Relaxed structures: amorphous Al44Zr25Mg22Hf9 oxide

A learned potential made each cell by melting and quenching, and DFT then relaxed it at 0 K.

A cell of the glass, with its volume free (Al18Hf3Mg9O62Zr10), relaxed in r2SCAN+rVV10:
102
Lattice="10.5492 0 0 0 10.5492 0 0 0 10.5492" pbc="T T T"
Al 5.208 4.132 0.221
O 2.961 10.179 0.271
Al 8.194 3.515 0.452
O 5.796 0.572 0.695
O 0.951 2.372 0.736
O 5.643 5.844 0.704
Al 1.541 6.716 0.831
O 10.445 7.314 0.848
O 1.516 4.969 0.923
O 6.548 3.119 0.97
O 7.81 7.394 1.223
O 4.85 8.258 1.164
O 8.622 0.214 1.54
O 4.133 3.197 1.594
Zr 0.214 0.807 1.837
Al 6.126 7.159 1.775
Al 5.441 1.866 1.946
O 8.924 3.705 2.071
Mg 0.307 4.038 2.113
Hf 3.394 9.349 2.163
O 2.342 7.335 2.318
Zr 9.294 6.959 2.539
O 1.519 10.13 2.656
O 4.29 0.656 2.78
Al 8.032 0.325 3.201
O 6.936 1.746 3.173
Mg 2.93 3.232 3.164
O 0.979 2.607 3.266
Al 7.804 3.306 3.391
O 0.232 5.691 3.375
O 5.787 7.129 3.457
O 9.825 8.509 3.512
O 9.655 0.906 3.748
Al 1.859 6.411 3.784
O 6.567 4.306 4.002
O 7.375 9.526 4.029
O 3.76 9.147 4.119
O 8.248 6.304 4.163
O 2.627 4.896 4.291
Mg 0.816 9.418 4.356
Al 3.99 0.618 4.604
Al 10.505 2.187 4.637
Al 6.469 6.018 4.635
O 3.734 2.412 4.703
Mg 5.633 8.778 4.715
O 9.018 3.276 4.873
O 1.765 7.661 5.067
Mg 9.643 5.308 5.242
Mg 5.263 3.488 5.319
Hf 8.618 8.392 5.266
O 5.313 0.088 5.622
O 2.42 10.532 5.553
O 5.191 5.385 5.731
Al 3.006 8.803 5.841
O 10.149 9.683 5.805
O 6.857 7.454 5.901
O 1.09 2.275 6.001
Zr 2.401 4.026 6.16
O 9.737 7.018 6.182
O 4.508 8.083 6.398
Al 8.223 2.927 6.523
O 0.564 4.905 6.482
O 6.486 2.702 6.608
Mg 6.771 0.689 6.688
Al 4.378 6.38 6.845
Al 1.785 0.917 6.924
O 8.746 1.34 6.951
O 7.864 9.526 6.951
O 2.734 5.895 7.116
O 3.956 3.283 7.176
Hf 0.893 6.991 7.163
Al 9.542 10.264 7.321
O 8.533 4.398 7.374
O 2.077 8.645 7.444
Zr 6.449 8.267 7.822
O 0.449 0.526 8.011
Al 5.365 2.792 8.157
O 2.864 0.494 8.3
Mg 10.275 4.543 8.349
O 5.287 6.528 8.333
O 7.73 6.825 8.538
O 10.179 8.793 8.49
O 6.148 1.067 8.594
Al 7.522 5.083 8.671
O 1.156 3.288 8.789
O 0.104 6.347 8.885
O 6.179 4.062 9.101
O 4.969 8.972 9.085
Zr 1.555 9.571 9.259
Mg 0.087 1.75 9.523
O 7.775 9.232 9.543
Zr 4.427 0.354 9.614
O 4.239 2.48 9.688
Zr 9.154 7.559 9.785
O 8.772 2.118 10.045
O 8.67 4.888 10.027
O 3.703 5.048 10.022
Zr 4.336 7.039 10.039
O 2.363 7.637 10.11
Zr 7.58 0.471 10.336
Zr 2.443 3.507 10.286
O 0.241 10.498 10.539

A cell of the glass, with its volume free (Al16Hf4Mg8O60Zr10), relaxed in r2SCAN+rVV10:
98
Lattice="10.4616 0 0 0 10.4616 0 0 0 10.4616" pbc="T T T"
Zr 3.764 1.609 0.132
O 7.943 10.037 0.148
O 5.352 0.348 0.627
Al 4.125 6.023 0.613
Al 10.072 1.699 0.74
O 4.66 7.673 0.801
Mg 2.924 8.721 0.874
O 6.22 3.805 1.046
Mg 9.848 6.403 1.008
O 1.233 2.296 1.271
O 2.889 0.122 1.51
Zr 1.841 4.365 1.509
O 10.354 0.132 1.585
O 8.693 2.341 1.615
Al 7.847 3.846 1.641
O 8.466 5.417 1.7
O 3.847 5.094 2.045
O 4.197 2.318 2.138
Zr 8.467 9.514 2.08
Al 1.442 0.802 2.301
O 0.84 5.96 2.26
O 9.198 7.727 2.512
O 6.434 9.182 2.453
Zr 5.12 0.492 2.616
O 2.789 7.853 2.614
Hf 5.278 3.905 2.946
O 6.018 6.067 3.04
Zr 4.888 7.823 3.054
O 2.033 3.746 3.304
O 7.393 3.983 3.429
Zr 8.036 6.074 3.587
O 6.191 1.773 3.711
Mg 8.203 2.102 3.711
Zr 1.1 7.414 3.739
O 8.47 0.043 3.81
O 4.367 9.727 3.945
O 1.356 0.632 4.023
O 9.791 2.533 4.65
Al 2.588 4.387 4.775
O 7.185 7.671 4.774
O 4.415 4.179 4.859
O 1.98 6.055 5.026
O 4.515 7.082 4.972
O 9.987 8.25 5.017
O 2.087 8.598 5.032
O 9.446 5.757 5.115
Mg 2.883 10.368 5.134
Al 0.176 1.157 5.248
Hf 8.306 9.352 5.499
Mg 5.771 1.241 5.554
Mg 10.153 4.022 5.796
Al 6.016 6.98 5.895
O 3.913 1.433 5.966
O 1.663 3.503 5.955
O 6.404 9.971 6.16
O 9.296 0.457 6.321
Al 5.447 4.092 6.344
Hf 3.025 7.413 6.326
O 6.579 2.752 6.408
O 6.587 5.444 6.449
Al 9.952 7.043 6.414
O 1.245 0.899 6.72
O 3.461 9.4 7.044
Zr 2.69 2.346 7.238
O 8.555 7.998 7.161
O 5.222 7.599 7.344
O 0.959 7.836 7.309
Al 5.238 9.375 7.325
O 9.384 3.049 7.463
O 4.245 3.845 7.607
Al 7.591 2.754 7.816
O 10.002 5.687 7.758
O 2.769 6.144 7.869
Al 9.572 1.147 8.029
Mg 7.867 5.75 8.111
Zr 1.66 9.755 8.212
O 7.818 1.146 8.511
O 1.737 3.788 8.549
O 10.189 10.062 8.674
Al 10.455 3.791 8.861
O 7.219 4.067 8.893
Al 3.293 4.757 8.871
O 5.981 9.525 8.882
O 2.701 0.95 8.95
Hf 1.077 6.602 9.049
Zr 8.597 8.675 9.163
O 5.538 2.037 9.407
Mg 5.625 7.543 9.42
O 10.149 2.111 9.52
O 7.487 7.086 9.479
O 4.985 5.54 9.6
O 2.14 8.441 9.612
Al 6.556 0.527 9.726
Al 5.678 3.816 9.8
O 10.084 7.691 10.039
O 0.098 4.932 10.238
O 3.697 3.575 10.25
O 2.509 5.839 10.381

A cell of the glass, with its volume free (Al18Hf3Mg9O62Zr10), relaxed in r2SCAN+rVV10:
102
Lattice="10.4788 0 0 0 10.4788 0 0 0 10.4788" pbc="T T T"
O 2.613 1.345 0.056
Al 10.049 7.206 0.275
O 4.742 2.466 0.919
Mg 6.672 2.908 0.857
O 3.669 5.213 0.944
O 6.099 5.587 0.876
O 4.579 10.126 0.881
Zr 9.719 3.768 0.979
O 1.924 9.283 1.024
O 8.857 10.206 1.039
Hf 2.884 3.328 1.073
O 9.178 5.814 1.097
Al 0.119 9.561 1.306
Al 2.961 0.109 1.387
O 8.511 2.195 1.462
O 1.01 2.965 1.72
O 10.173 7.954 1.893
O 6.608 8.5 1.888
Al 4.95 5.061 2.249
Al 5.478 9.767 2.344
O 3.13 1.303 2.692
O 6.099 3.659 2.736
O 0.231 0.092 2.809
O 6.277 0.834 2.752
O 1.389 5.685 2.901
Zr 8.469 0.692 2.957
Al 4.921 2.25 3.03
O 3.645 3.886 3.059
O 9.441 4.253 3.098
Zr 10.057 6.331 3.163
Al 6.603 7.409 3.276
Mg 1.173 1.727 3.369
O 5.094 6.434 3.382
O 4.107 9.278 3.37
Mg 7.564 4.45 3.635
O 7.904 6.398 3.879
Al 2.299 4.662 3.974
O 8.524 9.575 4.134
O 9.354 1.901 4.351
Mg 3.574 0.273 4.507
O 1.293 3.311 4.566
Mg 0.079 9.484 4.574
O 4.765 1.762 4.735
O 6.139 8.383 4.694
Al 9.915 3.613 4.898
O 10.158 7.601 4.852
Zr 4.058 7.787 4.859
O 2.859 5.878 5.18
O 1.879 0.854 5.297
O 10.377 5.345 5.314
O 2.062 8.472 5.256
O 8.154 4.22 5.446
Al 7.403 9.323 5.478
O 7.274 0.395 6.141
Zr 8.616 6.349 6.078
Al 1.565 2.407 6.24
Hf 1.162 6.846 6.193
Mg 9.053 1.259 6.299
Al 4.672 2.388 6.325
O 5.546 3.928 6.334
O 4.051 9.521 6.327
O 3.116 3.23 6.521
O 10.348 2.873 6.618
O 10.34 10.032 6.577
O 4.664 6.979 6.715
O 8.005 8.225 6.741
Al 7.183 3.859 6.867
Zr 2.112 10.016 7.005
Zr 3.933 5.077 7.132
O 9.989 6.814 7.443
O 7.883 2.472 7.586
O 7.674 5.332 7.731
O 1.984 5.57 7.658
O 1.699 1.409 7.834
O 4.989 1.589 7.847
O 1.421 8.291 7.851
Mg 6.937 0.781 7.985
Hf 9.639 8.826 8.095
Zr 4.7 8.425 8.246
Mg 9.388 3.325 8.401
O 8.575 10.379 8.832
O 4.703 4.922 8.888
O 3.187 9.791 8.873
O 5.93 9.781 8.982
Al 1.27 5.267 9.225
Al 1.379 2 9.43
O 6.031 7.207 9.443
O 10.119 4.73 9.468
O 3.563 7.433 9.649
Zr 4.776 0.942 9.743
O 2.007 3.684 9.704
O 8.621 7.578 9.73
O 10.113 2.008 9.831
Zr 7.577 5.773 9.816
Al 1.995 8.369 9.811
O 0.187 9.01 9.941
O 6.798 1.352 10.092
O 7.921 3.849 10.173
Al 4.677 6.112 10.205
O 1.175 6.72 10.199
Al 8.601 1.008 10.287
Mg 7.144 8.829 10.364

A cell of the glass, with its volume free (Al18Hf4Mg9O62Zr9), relaxed in r2SCAN+rVV10:
102
Lattice="10.5429 0 0 0 10.5429 0 0 0 10.5429" pbc="T T T"
O 7.573 1.466 0.143
O 10.434 5.771 0.066
O 4.873 6.702 0.152
Al 3.511 3.115 0.329
O 7.974 4.108 0.286
Zr 0.015 8.331 0.412
Zr 1.147 0.898 0.696
Al 1.612 5.574 0.707
Zr 6.585 7.926 0.811
Mg 3.428 8.073 0.765
O 8.738 7.569 0.949
O 1.949 9.543 1.026
O 10.497 2.523 1.089
O 9.868 10.149 1.084
O 5.038 3.784 1.186
O 5.174 1.188 1.503
Hf 6.774 2.487 1.479
Zr 8.915 5.565 1.613
O 6.873 6.092 1.727
O 2.926 6.162 1.802
O 2.581 2.814 1.98
Zr 4.927 5.605 1.955
O 6.963 9.546 2.052
O 0.687 4.996 2.264
O 4.996 7.848 2.284
Al 8.564 10.318 2.281
Al 0.905 3.239 2.383
O 8.113 1.436 2.738
O 1.15 7.886 2.698
O 1.197 0.693 2.881
Mg 3.699 1.475 3.014
Al 1.903 9.568 2.97
O 8.106 4.08 3.07
O 3.653 10.028 3.287
O 8.981 6.471 3.441
Hf 5.52 9.329 3.543
Al 8.716 2.626 3.833
Hf 2.242 6.307 3.775
O 9.077 9.52 3.77
O 10.499 2.793 3.89
O 4.243 5.293 3.916
O 5.222 2.554 3.95
Mg 10.182 7.915 3.975
Al 8.198 5.329 4.493
O 1.943 4.432 4.685
O 6.525 0.144 4.812
O 1.384 9.516 4.75
O 3.47 7.531 4.857
O 6.363 8.134 4.905
O 2.766 1.8 4.98
Zr 0.808 0.878 5.087
Zr 3.816 3.586 5.142
O 0.76 6.701 5.063
Al 6.245 1.827 5.195
O 7.882 2.429 5.349
Al 0.373 3.972 5.268
O 6.688 5.394 5.267
O 9.395 4.719 5.63
Hf 8.136 9.532 5.619
Zr 5.165 6.544 5.664
Mg 2.778 8.982 6.024
O 9.687 0.107 6.201
O 0.164 2.605 6.352
O 9.219 7.871 6.358
O 5.204 2.263 6.595
O 4.149 4.856 6.609
Al 0.26 7.167 6.624
Mg 3.407 1.257 6.942
Mg 8.818 3.212 6.907
O 4.193 10.02 6.853
O 1.57 0.621 7.072
O 5.067 7.572 7.426
O 1.528 8.267 7.382
O 7.392 9.569 7.485
O 2.465 3.051 7.619
O 0.726 5.961 7.868
Mg 0.199 10.007 7.898
Al 0.922 2.224 7.956
Zr 5.557 9.47 8.192
Al 5.769 2.476 8.31
O 7.459 3.005 8.315
Al 3.446 4.355 8.33
Mg 8.344 7.77 8.263
O 5.97 5.162 8.595
O 8.617 5.761 8.576
O 3.419 6.117 8.61
Al 1.98 7.032 8.577
O 10.174 3.434 8.666
Al 5.165 6.599 8.947
O 5.441 0.864 8.976
Al 10.187 5.144 8.969
O 10 8.596 9.107
Al 7.444 4.591 9.164
O 0.313 1.045 9.294
O 4.49 3.233 9.26
O 6.685 7.842 9.337
Mg 9.217 2.312 10.062
O 2.365 4.332 10.229
O 1.808 7.289 10.302
O 4.708 9.314 10.282
Al 4.609 0.511 10.524
O 3.039 1.357 10.453

A cell of the glass, with its volume free (Al16Hf4Mg8O60Zr10), relaxed in r2SCAN+rVV10:
98
Lattice="10.3712 0 0 0 10.3712 0 0 0 10.3712" pbc="T T T"
Mg 0.88 3.502 0.147
O 5.938 6.329 0.222
O 2.222 10.344 0.215
O 0.493 6.979 0.263
O 8.296 7.303 0.263
O 3.569 4.898 0.65
O 4.74 1.135 0.832
O 6.189 3.778 0.9
O 2.347 2.494 0.99
O 3.345 7.697 1.123
Hf 3.962 9.588 1.113
Zr 7.687 5.466 1.373
Zr 9.899 8.338 1.36
O 5.896 8.829 1.36
Al 8.961 2.174 1.532
O 7.442 1.261 1.605
O 1.152 4.793 1.729
Mg 1.622 0.94 1.945
Al 2.683 3.973 1.917
O 8.91 3.837 2.182
Mg 5.393 2.565 2.283
Mg 4.983 7.123 2.273
O 10.204 1.389 2.519
O 9.258 6.312 2.545
O 8.513 8.934 2.658
Zr 6.87 9.988 2.777
O 6.478 5.961 2.922
O 0.862 8.345 2.9
O 3.081 10.341 2.863
Al 10.285 4.852 3.056
O 3.604 3.435 3.295
O 3.455 6.365 3.397
O 5.588 1.118 3.704
O 5.066 8.772 3.833
O 0.969 3.383 3.959
O 6.324 3.618 3.972
Mg 4.647 4.933 4.041
Mg 9.485 7.704 3.977
Al 10.085 2.119 4.164
Zr 2.211 7.52 4.338
O 8.357 1.628 4.51
O 0.678 6.193 4.52
Zr 3.917 0.223 4.71
Al 6.679 2.089 4.75
O 9.219 4.487 4.776
O 7.349 9.669 4.768
Zr 7.305 5.156 4.902
Al 2.552 3.351 5.02
O 5.564 6.294 5.233
O 8.009 7.105 5.425
Al 8.905 0.08 5.524
O 0.141 1.012 5.453
O 2.701 1.622 5.549
Zr 6.116 8.227 5.527
O 9.86 8.882 5.507
O 2.372 9.389 5.587
O 3.95 4.241 5.774
Al 0.092 5.104 5.856
O 3.332 7.101 6.185
O 6.004 1.939 6.298
O 1.555 4.249 6.293
O 4.931 9.708 6.408
Al 1.438 0.352 6.485
Al 9.173 7.748 6.602
O 6.642 4.541 6.718
Hf 4.683 5.616 7.011
O 8.105 0.018 7.081
O 10.078 6.326 7.087
Mg 6.258 0.429 7.532
O 9.776 3.671 7.587
O 5.828 7.57 7.618
Al 6.005 3.054 7.679
Zr 3.549 8.498 7.692
O 0.199 10.286 7.836
Al 1.104 3.854 7.894
O 2.611 0.109 8.02
O 8.671 8.058 8.257
O 5.046 1.627 8.602
O 4.989 4.236 8.592
Al 8.919 9.897 8.596
O 7.328 2.473 8.705
O 3.718 6.488 8.658
O 1.892 2.647 8.781
O 1.836 8.123 8.844
Al 8.785 3.299 8.958
O 1.06 5.084 9.186
Hf 9.672 6.382 9.159
Al 1.214 9.75 9.185
O 7.249 10.023 9.422
Zr 3.319 1.525 9.513
O 4.604 9.133 9.456
Zr 6.46 8.129 9.597
O 8.52 4.894 9.742
O 10.003 9.647 10.15
Mg 6.47 1.426 10.182
Hf 2.425 6.489 10.179
O 9.613 2.45 10.28
Al 5.154 4.78 10.251

A cell of the glass, with its volume free (Al18Hf3Mg9O62Zr10), relaxed in r2SCAN+rVV10:
102
Lattice="10.5585 0 0 0 10.5585 0 0 0 10.5585" pbc="T T T"
Al 4.964 7.955 0.092
O 9.106 10.203 0.275
Al 2.682 2.376 0.551
O 1.073 3 0.782
O 4.536 6.212 0.782
Zr 8.593 3.794 0.887
O 3.811 3.638 1.033
O 10.199 5.153 1.042
O 0.531 7.837 1.034
O 7.049 0.911 1.197
Al 5.755 10.334 1.161
O 8.386 7.346 1.271
O 5.942 8.589 1.588
Mg 1.91 10.066 1.62
O 6.811 3.765 1.846
Zr 2.288 6.927 1.82
O 2.589 1.298 2.003
Al 9.913 6.646 1.986
Zr 8.868 0.433 2.108
O 9.454 2.392 2.136
Hf 5.083 4.769 2.22
O 3.188 8.672 2.36
O 4.922 0.439 2.609
Mg 6.411 1.998 2.773
Mg 0.799 2.129 2.785
O 0.359 10.446 2.762
O 3.141 5.461 2.959
Hf 7.209 7.589 3.025
O 8.613 9.179 3.235
O 8.805 6.092 3.344
O 5.883 6.171 3.304
O 0.655 7.09 3.272
Al 3.552 1.555 3.514
Al 4.404 9.494 3.457
O 4.849 2.909 3.682
O 7.821 1.135 3.809
O 2.311 2.816 4.131
Zr 10.556 8.972 4.077
O 5.904 8.951 4.212
Al 2.821 4.506 4.377
O 3.401 10.53 4.571
O 0.006 1.636 4.941
Mg 7.526 10.12 4.885
O 7.267 3.915 4.955
Mg 8.69 2.362 5.115
O 1.381 5.139 5.084
O 7.568 7.44 5.15
O 1.627 8.492 5.243
Zr 8.499 5.599 5.319
Mg 0.86 3.294 5.632
O 4.059 4.755 5.622
O 9.537 9.754 5.639
Zr 5.58 3.204 5.734
Al 1.194 6.772 5.723
O 6.108 1.269 5.844
Al 5.972 7.975 5.828
O 4.136 7.96 5.868
O 9.638 4.013 6.013
Al 3.031 9.45 6.063
O 10.054 6.964 6.177
Al 4.009 6.252 6.673
O 6.873 9.321 6.735
Zr 0.122 0.644 6.775
O 5.806 6.406 6.752
O 2.3 6.537 7.092
Mg 8.765 8.639 7.122
Al 5.903 0.169 7.213
O 8.956 1.778 7.19
O 1.362 2.283 7.251
O 4.285 10.101 7.346
O 1.862 10.082 7.35
O 4.342 2.62 7.46
O 8.192 5.596 7.461
O 6.726 3.564 7.607
Zr 8.901 3.654 7.988
Mg 10.011 6.376 8.129
Al 2.759 2.57 8.219
O 9.702 10.123 8.269
Zr 6.285 5.523 8.534
O 4.091 5.842 8.572
O 6.418 0.994 8.691
Al 5.669 2.579 8.675
O 0.851 7.525 8.849
O 10.45 4.623 8.897
Al 2.434 6.791 8.89
O 8.879 7.762 8.992
Hf 3.174 10.043 9.086
Mg 8.354 0.755 9.274
O 2.465 3.854 9.341
O 3.231 1.481 9.612
O 6.273 7.366 9.613
O 5.382 3.981 9.679
O 3.384 8.064 9.7
O 8.613 2.643 9.825
Zr 10.462 8.978 9.874
O 7.808 5.279 10.022
Al 3.807 4.814 10.141
Al 7.889 7.052 10.218
Al 0.925 4.458 10.341
O 1.54 10.104 10.288
O 4.796 9.865 10.367
O 2.147 5.845 10.542
